Relaxed surfaces of CrTi3P6O24 (R3)

Miller indices refer to the conventional cell with roughly a = 8.6 Å, c = 21.8 Å. A slab's termination, or an adsorbate's site, needn't be the most stable one. Unless it was free, the lattice is the bulk crystal's, which may come from another functional.

A (01-12) slab (2 Cr, 48 O, 12 P and 6 Ti atoms), relaxed in r2SCAN with the first 28 atoms held:
68
Lattice="8.4244 0 0 0 8.6928 0 0 0 26.8043" pbc="T T F"
O 5.785 7.361 11.049
O 4.982 1.244 11.113
O 7.341 5.436 11.231
O 6.928 2.721 11.312
Ti 0 3.897 11.649
Ti 4.212 8.314 11.697
O 1.076 2.313 11.916
P 1.168 0.806 12.033
O 1.588 4.947 11.955
P 3.094 5.133 12.057
O 3.429 6.595 12.183
O 2.621 0.449 12.291
O 0.293 0.256 13.159
O 3.539 4.459 13.408
O 5.033 8.395 13.397
O 7.92 3.897 13.51
O 5.665 3.703 14.527
O 5.021 6.193 14.605
P 7.184 3.337 14.717
P 5.401 7.701 14.696
O 7.249 1.825 14.822
O 6.913 7.768 14.908
Ti 0 0.241 15.049
Cr 4.212 4.59 15.052
O 1.519 1.492 15.315
O 1.218 7.485 15.328
O 3.432 3.051 15.494
O 2.711 5.522 15.6
O 0.614 3.381 7.215
O 3.588 8.021 7.363
P 1.154 3.09 8.549
O 1.397 7.711 8.526
P 3.016 7.433 8.579
O 2.695 3.243 8.706
O 3.125 5.881 8.691
O 0.912 1.485 8.759
Ti 4.16 4.35 9.175
Cr 0.13 8.685 9.186
O 5.394 2.874 9.274
O 5.7 5.533 9.299
O 7.572 7.148 9.348
O 6.967 0.94 9.529
O 0.477 3.747 9.748
O 3.383 8.047 9.923
P 6.072 1.955 10.304
P 6.575 6.346 10.254
O 0.696 8.632 10.816
O 3.859 4.367 10.978
O 4.626 8.468 15.759
O 7.651 4.12 15.928
P 2.356 2.257 16.337
P 1.866 6.575 16.399
O 4.943 4.799 16.679
O 8.04 0.416 16.929
O 1.55 3.265 17.138
O 0.832 5.824 17.235
O 3.13 1.357 17.301
O 2.745 7.383 17.341
Ti 4.312 8.539 17.537
Ti 8.306 4.176 17.614
O 5.8 0.87 18
O 5.241 6.951 17.989
P 5.316 5.41 18.11
P 7.361 0.99 18.196
O 7.643 2.536 18.187
O 6.82 5.095 18.303
O 4.387 4.795 19.074
O 7.817 0.339 19.444

A (10-14) slab (3 Cr, 72 O, 18 P and 9 Ti atoms), relaxed in r2SCAN with the first 48 atoms held:
102
Lattice="8.4244 0 0 0 12.1051 0 0 0 29.5948" pbc="T T F"
O 5.785 1.97 11.629
O 1.218 6.25 11.692
O 7.645 0.36 11.787
O 2.715 8.273 11.934
O 3.429 3.069 12.444
O 5.288 8.859 12.367
P 6.571 1.153 12.62
P 1.856 7.255 12.653
O 5.021 5.472 12.951
O 3.037 11.74 12.982
O 5.731 0.113 13.336
O 0.77 8.01 13.4
O 7.341 2.068 13.56
O 2.711 6.437 13.665
P 3.094 2.88 13.899
P 5.38 8.909 13.878
O 1.588 2.77 14.08
O 6.834 9.152 14.246
O 3.869 1.749 14.548
O 4.905 7.562 14.499
O 4.505 10.01 14.477
O 3.539 4.2 14.631
Cr 4.212 5.848 14.572
Ti 4.212 11.898 14.575
Ti 0 8.522 15.048
O 0.821 10.224 15.04
Ti 0 2.419 15.116
O 0.421 0.533 15.167
O 7.92 4.278 15.197
O 7.634 6.743 15.164
O 5.665 5.285 15.435
O 2.701 11.706 15.733
P 7.184 5.459 15.809
P 1.189 11.492 15.791
O 5.43 0.008 16.034
O 1.573 7.833 15.971
O 3.432 6.223 16.129
O 6.928 2.031 16.276
O 1.076 2.616 16.71
O 7.641 8.932 16.786
P 6.068 1.012 16.995
P 2.359 7.016 16.963
O 7.249 5.498 17.324
O 0.809 11.335 17.293
O 4.982 1.767 17.742
O 1.519 5.976 17.678
O 3.129 7.931 17.903
O 6.923 0.194 18.007
O 6.011 0.877 7.062
O 1.282 2.937 7.773
O 7.449 9.206 7.785
P 6.194 1.666 8.293
O 7.155 2.807 8.391
O 4.899 2.047 9.031
P 1.167 3.065 9.228
P 7.308 9.1 9.233
O 6.903 0.533 9.341
O 0.379 4.366 9.751
O 8.048 7.773 9.801
O 5.841 8.978 9.778
O 0.585 1.677 9.892
O 2.512 3.212 9.958
O 7.927 10.366 9.982
Cr 8.27 0.077 10.216
Ti 8.336 6.036 10.414
Ti 4.136 2.578 10.678
O 4.929 4.353 10.653
O 3.481 0.816 10.833
O 4.542 6.783 10.801
Ti 4.339 8.718 10.874
O 3.668 10.457 10.857
O 1.453 11.543 10.973
O 6.808 5.815 11.319
P 5.251 5.592 11.438
P 2.905 11.674 11.462
P 1.218 2.668 18.227
P 7.446 8.786 18.274
O 5.902 8.555 18.486
O 2.662 2.815 18.685
O 0.425 3.861 18.835
Ti 8.268 5.641 18.802
O 0.66 1.395 18.862
O 8.204 7.599 18.871
Cr 0.063 11.764 18.969
O 7.771 10.036 19.066
Ti 4.315 8.289 19.265
Ti 4.346 2.213 19.394
O 3.561 0.425 19.717
O 4.783 4.084 19.666
O 1.523 11.204 19.693
O 3.665 9.944 19.829
O 6.839 5.485 19.925
O 4.597 6.629 19.964
O 7.678 0.054 20.42
P 2.991 11.274 20.386
O 5.742 1.637 20.458
P 5.36 5.281 20.484
P 6.436 0.539 21.35
O 5.625 11.394 21.435
O 2.755 11.264 21.832
O 5.285 5.176 21.933
O 7.042 1.147 22.554

A (11-20) slab (3 Cr, 72 O, 18 P and 9 Ti atoms), relaxed in r2SCAN with the first 44 atoms held:
102
Lattice="8.6928 0 0 0.5285 12.0936 0 0 0 28.5987" pbc="T T F"
O 5.574 0.249 11.628
O 3.703 5.508 11.562
O 7.361 2.03 11.682
O 0.865 8.983 11.697
P 1.958 1.308 11.964
P 6.335 1.257 12.468
O 5.06 9.319 12.73
O 0.911 0.534 12.819
O 2.721 2.293 12.824
O 7.768 5.889 12.81
P 3.337 5.698 13.081
O 1.825 5.803 13.146
O 5.436 2.212 13.238
P 1.05 9.085 13.202
O 7.133 0.428 13.541
O 4.037 6.953 13.531
O 2.513 9.211 13.538
O 9.07 10.436 13.648
O 3.897 4.492 13.817
O 0.353 7.984 13.978
Ti 3.897 2.631 14.321
Ti 8.933 6.031 14.321
Ti 4.232 8.725 14.321
Cr 9.201 12.08 14.321
O 0.256 4.14 14.614
O 3.764 0.749 14.742
O 0.127 1.695 15.014
O 5.855 8.141 15.091
O 4.313 10.425 15.142
O 2.111 11.633 15.13
O 2.313 2.898 15.397
P 0.806 3.014 15.489
O 7.485 6.309 15.539
P 3.619 11.725 15.51
O 1.492 6.296 15.84
O 8.314 11.555 15.774
O 4.947 2.936 15.909
O 3.278 8.077 15.894
P 6.569 7.354 16.177
P 2.253 7.304 16.68
O 0.449 3.273 16.942
O 5.522 6.581 17.032
O 7.332 8.34 17.036
O 3.686 11.936 17.022
O 2.142 7.027 7.024
O 8.218 11.632 7.197
O 4.84 3.026 7.396
O 3.658 8.84 8.106
P 2.601 7.804 8.196
P 7.945 11.714 8.63
P 5.158 3.047 8.823
O 6.416 11.881 8.993
O 3.344 6.605 9.141
O 1.408 8.265 9.092
O 6.658 3.068 9.206
O 8.115 0.835 9.354
O 4.619 4.45 9.427
O 8.411 10.437 9.429
O 4.462 1.955 9.692
Ti 8.202 2.52 10.149
Ti 4.491 0.065 10.156
Cr 4.541 6.026 10.183
Ti 8.641 8.736 10.151
O 8.418 6.85 10.514
O 4.802 10.28 10.451
O 8.346 4.392 10.82
O 6.233 5.764 10.819
O 4.692 7.793 10.753
O 1.205 2.13 10.897
O 6.871 8.95 10.99
O 2.862 0.323 11.228
P 5.378 9.097 11.237
P 7.73 5.714 11.259
P 7.984 11.717 17.315
P 5.107 3.072 17.442
O 1.333 8.231 17.486
O 6.477 11.79 17.507
O 8.109 0.897 17.818
O 6.583 3.11 17.82
O 3.055 6.494 17.792
O 4.415 4.37 17.949
O 8.584 10.486 18.006
O 4.481 1.889 18.185
Ti 4.213 0.013 18.482
Ti 8.348 2.713 18.473
Cr 4.697 6.174 18.493
Ti 8.401 8.619 18.473
O 8.351 6.792 19.055
O 4.948 10.315 19.126
O 4.766 7.81 19.167
O 8.242 4.344 19.432
O 6.114 5.649 19.353
O 0.982 2.011 19.552
O 6.967 8.973 19.63
O 2.913 0.432 19.682
P 7.652 5.69 19.904
P 5.442 9.081 19.918
P 1.56 0.813 20.411
O 1.144 11.738 20.391
O 7.575 5.92 21.346
O 5.033 8.993 21.322
O 1.829 1.252 21.816

A (2-1-16) slab (4 Cr, 96 O, 24 P and 12 Ti atoms), relaxed in r2SCAN with the first 59 atoms held:
136
Lattice="12.1051 0 0 -5.8628 13.3618 0 0 0 26.9639" pbc="T T F"
O -1.122 11.266 11.33
O 3.669 0.443 11.362
O 6.257 4.444 11.401
P 3.426 1.937 11.487
P 1.771 5.668 11.473
O 6.982 8.442 11.511
O 1.292 11.603 11.579
Ti -2.824 12.039 11.603
Ti 3.178 12.017 11.668
P 0.146 10.674 11.92
O 5.037 12.468 11.909
O -3.513 10.252 11.966
O -4.603 12.749 11.97
O 2.079 2.184 12.228
P 9.502 4.092 12.25
O 0.953 4.531 12.153
O 4.527 2.57 12.337
Cr 0.365 2.816 12.522
Ti 6.415 2.815 12.525
O 2.526 6.452 12.533
O 8.371 3.148 12.611
P 7.775 9.186 12.648
P 6.218 12.965 12.727
O -1.283 3.433 12.797
O 3.375 10.482 12.825
O -0.198 1.161 12.866
O 9.392 5.458 12.91
O -3.415 8.153 13.287
O 2.79 13.056 13.251
O 6.63 1.188 13.51
O -0.011 10.545 13.464
O -2.414 12.215 13.502
O 6.735 9.748 13.598
O 6.223 3.867 14.111
O 4.741 5.871 14.067
O 3.669 8.41 14.1
O 6.257 12.411 14.139
P 7.634 0.274 14.211
O 0.739 3.047 14.248
P 3.426 9.904 14.224
O 7.155 6.208 14.317
Ti 3.039 6.645 14.341
Ti 9.04 6.622 14.406
O -1.205 7.073 14.646
O 2.349 4.857 14.704
P 6.009 5.279 14.658
O 1.26 7.354 14.708
O 0.953 12.498 14.89
O 2.079 10.151 14.966
P -2.603 12.059 14.987
O 4.527 10.537 15.075
O 8.389 1.057 15.27
Cr 0.365 10.783 15.26
Ti 6.415 10.782 15.263
O -3.734 11.115 15.349
P 1.533 3.791 15.385
P -0.024 7.57 15.465
O -1.283 11.401 15.535
O 9.238 5.087 15.563
O -2.611 7.789 7.025
O -4.383 11.38 7.476
O 3.837 9.789 7.787
P -2.442 7.295 8.401
O -2.345 5.758 8.484
O -1.01 3.381 8.565
O -2.527 9.928 8.561
O 0.567 1.33 8.696
O 1.44 3.71 8.749
P -3.703 10.849 8.67
O 6.915 0.546 8.777
Ti 9.343 3.958 9.045
P 0.243 2.692 9.134
O 5.01 4.483 9.124
O -1.085 7.796 9.12
Ti 3.204 4.007 9.179
O 7.48 4.527 9.153
P 3.667 9.542 9.222
O 8.728 2.248 9.314
O 8.38 7.657 9.321
O 2.306 8.639 9.449
O 7.211 9.834 9.352
O 4.946 8.662 9.714
Cr 6.73 8.288 9.812
O -3.43 11.851 9.801
P 7.722 1.149 9.855
P 6.267 4.962 9.95
O 6.161 6.5 9.944
Ti 0.567 8.182 9.879
O 3.406 2.471 10.041
O 3.545 10.699 10.2
O 2.875 5.152 10.525
O 8.665 0.145 10.585
O 0.812 6.526 10.645
O 0.067 2.712 10.707
O 9.737 4.353 10.77
O 6.831 1.858 10.919
O 0.313 9.244 11.319
O 3.179 0.079 15.688
O -0.217 9.084 15.676
O 8.583 7.623 16.005
O 2.425 2.822 16.149
O 5.712 5.001 16.161
O 0.436 4.299 16.343
O 3.282 6.682 16.31
O 6.695 9.228 16.307
O 6.2 12.009 16.722
O 0.002 6.995 16.898
O 0.806 11.09 16.875
Ti 2.815 1.245 17.028
O 9.315 3.034 17.011
P 9.207 4.553 17.01
P 7.628 8.241 17.038
Ti 8.796 1.172 17.053
O 10.669 0.702 17.162
O 1.151 0.726 17.492
O 6.57 7.061 17.465
O 6.991 1.829 17.565
Ti 0.172 5.438 17.73
O 2.329 12.892 17.668
P 6 13.189 17.695
O 4.418 1.821 17.792
O 7.961 5.03 17.756
Cr 6.088 5.429 17.815
P 3.152 6.674 17.833
O -1.654 5.047 17.851
O 1.94 5.657 18.209
P 1.126 12.009 18.182
O 4.448 5.866 18.307
O 8.246 8.683 18.293
O -0.148 12.784 18.282
O 5.833 3.802 18.386
P 5.816 2.178 18.485
O 3.007 7.944 18.536
O 5.891 12.867 19.12
O 1.543 11.072 19.244
O 5.874 1.844 19.909
